Relaxed structures: AlTe

In AlTe, a fraction x of the Te atoms was replaced by Se. Every composition used one cell of 12 atoms with 6 of these sites, and the atoms and the lattice relaxed.

AlTe (C2/m), relaxed in r2SCAN (our DFT code):
{"group": "C2/m", "cell": {"a": 7.153, "b": 4.136, "c": 4.134, "beta": 125.27}, "sites": [["Al", "2a", 0, 0, 0], ["Te", "2d", 0, 0.5, 0.5]]}

AlTe (C2/m), relaxed in PBEsol (our DFT code):
{"group": "C2/m", "cell": {"a": 7.085, "b": 4.094, "c": 4.096, "beta": 125.26}, "sites": [["Al", "2a", 0, 0, 0], ["Te", "2d", 0, 0.5, 0.5]]}

AlTe (C2/m), relaxed in rMS-RPBEl (VASP):
{"group": "C2/m", "cell": {"a": 7.13, "b": 4.12, "c": 4.122, "beta": 125.27}, "sites": [["Al", "2a", 0, 0, 0], ["Te", "2d", 0, 0.5, 0.5]]}

AlTe (C2/m), relaxed in HSE06 (our DFT code):
{"group": "C2/m", "cell": {"a": 7.113, "b": 4.113, "c": 4.114, "beta": 125.28}, "sites": [["Al", "2a", 0, 0, 0], ["Te", "2d", 0, 0.5, 0.5]]}

AlTe (C2/m), relaxed in HISS (our DFT code):
{"group": "C2/m", "cell": {"a": 7.101, "b": 4.109, "c": 4.107, "beta": 125.27}, "sites": [["Al", "2a", 0, 0, 0], ["Te", "2d", 0, 0.5, 0.5]]}

AlTe (C2/m), relaxed in LDA (CP2K):
{"group": "C2/m", "cell": {"a": 7.06, "b": 4.079, "c": 4.08, "beta": 125.28}, "sites": [["Al", "2a", 0, 0, 0], ["Te", "2d", 0, 0.5, 0.5]]}

Al3Te2Se (C2/m), relaxed in r2SCAN (our DFT code):
{"group": "C2/m", "cell": {"a": 7.018, "b": 12.086, "c": 4.045, "beta": 125.04}, "sites": [["Al", "2a", 0, 0, 0], ["Al", "4g", 0, 0.3455, 0], ["Se", "2d", 0, 0.5, 0.5], ["Te", "4h", 0, 0.1661, 0.5]]}

Al3Te2Se (C2/m), relaxed in PBEsol (our DFT code):
{"group": "C2/m", "cell": {"a": 6.952, "b": 11.951, "c": 4.023, "beta": 125.2}, "sites": [["Al", "2a", 0, 0, 0], ["Al", "4g", 0, 0.3465, 0], ["Se", "2d", 0, 0.5, 0.5], ["Te", "4h", 0, 0.1678, 0.5]]}

Al3Te2Se (C2/m), relaxed in HISS (our DFT code):
{"group": "C2/m", "cell": {"a": 6.972, "b": 12.004, "c": 4.015, "beta": 124.96}, "sites": [["Al", "2a", 0, 0, 0], ["Al", "4g", 0, 0.3455, 0], ["Se", "2d", 0, 0.5, 0.5], ["Te", "4h", 0, 0.1655, 0.5]]}

Al3Te2Se (C2/m), relaxed in LDA (CP2K):
{"group": "C2/m", "cell": {"a": 6.92, "b": 11.914, "c": 4.001, "beta": 125.18}, "sites": [["Al", "2a", 0, 0, 0], ["Al", "4g", 0, 0.3462, 0], ["Se", "2d", 0, 0.5, 0.5], ["Te", "4h", 0, 0.1672, 0.5]]}

Al2TeSe (C2), relaxed in PBEsol (our DFT code):
{"group": "C2", "cell": {"a": 6.879, "b": 11.858, "c": 6.875, "beta": 109.5}, "sites": [["Al", "4c", 0.2396, 0.4286, 0.753], ["Al", "4c", 0.2418, 0.5777, 0.2435], ["Al", "4c", 0.2425, 0.2424, 0.2437], ["Se", "2a", 0, 0.0823, 0], ["Se", "2a", 0, 0.4203, 0], ["Se", "2b", 0, 0.5826, 0.5], ["Te", "2a", 0, 0.7515, 0], ["Te", "2b", 0, 0.2499, 0.5], ["Te", "2b", 0, 0.9161, 0.5]]}

Al2TeSe (C2), relaxed in rMS-RPBEl (VASP):
{"group": "C2", "cell": {"a": 6.935, "b": 11.973, "c": 6.927, "beta": 109.63}, "sites": [["Al", "4c", 0.2404, 0.4275, 0.7527], ["Al", "4c", 0.2421, 0.5777, 0.2422], ["Al", "4c", 0.2448, 0.2415, 0.2464], ["Se", "2a", 0, 0.082, 0], ["Se", "2a", 0, 0.424, 0], ["Se", "2b", 0, 0.5814, 0.5], ["Te", "2a", 0, 0.7514, 0], ["Te", "2b", 0, 0.2502, 0.5], ["Te", "2b", 0, 0.9177, 0.5]]}

Al2TeSe (C2), relaxed in HSE06 (our DFT code):
{"group": "C2", "cell": {"a": 6.91, "b": 11.954, "c": 6.899, "beta": 109.72}, "sites": [["Al", "4c", 0.2404, 0.4274, 0.7535], ["Al", "4c", 0.2422, 0.5776, 0.2411], ["Al", "4c", 0.2465, 0.2404, 0.2484], ["Se", "2a", 0, 0.0816, 0], ["Se", "2a", 0, 0.4262, 0], ["Se", "2b", 0, 0.5809, 0.5], ["Te", "2a", 0, 0.751, 0], ["Te", "2b", 0, 0.2505, 0.5], ["Te", "2b", 0, 0.9191, 0.5]]}

Al2TeSe (C2), relaxed in HISS (our DFT code):
{"group": "C2", "cell": {"a": 6.895, "b": 11.993, "c": 6.885, "beta": 109.78}, "sites": [["Al", "4c", 0.2412, 0.9259, 0.2546], ["Al", "4c", 0.243, 0.0776, 0.7386], ["Al", "4c", 0.2486, 0.2372, 0.246], ["Se", "2a", 0, 0.081, 0], ["Se", "2b", 0, 0.5818, 0.5], ["Se", "2b", 0, 0.9316, 0.5], ["Te", "2a", 0, 0.4214, 0], ["Te", "2a", 0, 0.7514, 0], ["Te", "2b", 0, 0.2515, 0.5]]}

Al2TeSe (C2), relaxed in LDA (CP2K):
{"group": "C2", "cell": {"a": 6.844, "b": 11.814, "c": 6.839, "beta": 109.51}, "sites": [["Al", "4c", 0.2399, 0.4282, 0.7532], ["Al", "4c", 0.242, 0.5777, 0.2435], ["Al", "4c", 0.2431, 0.2423, 0.2445], ["Se", "2a", 0, 0.0825, 0], ["Se", "2a", 0, 0.421, 0], ["Se", "2b", 0, 0.5823, 0.5], ["Te", "2a", 0, 0.7511, 0], ["Te", "2b", 0, 0.2501, 0.5], ["Te", "2b", 0, 0.9166, 0.5]]}

Al6TeSe5 (C2/m), relaxed in PBEsol (our DFT code):
{"group": "C2/m", "cell": {"a": 6.717, "b": 11.638, "c": 6.687, "beta": 109.69}, "sites": [["Al", "4i", 0.2387, 0.5, 0.7536], ["Al", "8j", 0.2425, 0.3274, 0.2445], ["Se", "2b", 0, 0.5, 0], ["Se", "4g", 0, 0.1697, 0], ["Se", "4h", 0, 0.3322, 0.5], ["Te", "2c", 0, 0, 0.5]]}

Al6TeSe5 (C2/m), relaxed in HISS (our DFT code):
{"group": "C2/m", "cell": {"a": 6.744, "b": 11.709, "c": 6.708, "beta": 110.22}, "sites": [["Al", "4i", 0.2369, 0.5, 0.752], ["Al", "8j", 0.2439, 0.328, 0.2456], ["Se", "2b", 0, 0.5, 0], ["Se", "4g", 0, 0.1776, 0], ["Se", "4h", 0, 0.3301, 0.5], ["Te", "2c", 0, 0, 0.5]]}

Al6TeSe5 (C2/m), relaxed in LDA (CP2K):
{"group": "C2/m", "cell": {"a": 6.68, "b": 11.573, "c": 6.652, "beta": 109.67}, "sites": [["Al", "4i", 0.2388, 0.5, 0.7535], ["Al", "8j", 0.2427, 0.3275, 0.2447], ["Se", "2b", 0, 0.5, 0], ["Se", "4g", 0, 0.17, 0], ["Se", "4h", 0, 0.3323, 0.5], ["Te", "2c", 0, 0, 0.5]]}

AlSe (Immm), relaxed in r2SCAN (our DFT code):
{"group": "Immm", "cell": {"a": 3.838, "b": 3.851, "c": 5.449}, "sites": [["Al", "2a", 0, 0, 0], ["Se", "2c", 0, 0, 0.5]]}

AlSe (started in Immm), relaxed in PBEsol (our DFT code):
{"group": "C2/m", "cell": {"a": 6.61, "b": 3.827, "c": 3.811, "beta": 125.18}, "sites": [["Al", "2a", 0, 0, 0], ["Se", "2d", 0, 0.5, 0.5]]}

AlSe (Immm), relaxed in LDA (CP2K):
{"group": "Immm", "cell": {"a": 3.789, "b": 3.803, "c": 5.374}, "sites": [["Al", "2a", 0, 0, 0], ["Se", "2c", 0, 0, 0.5]]}
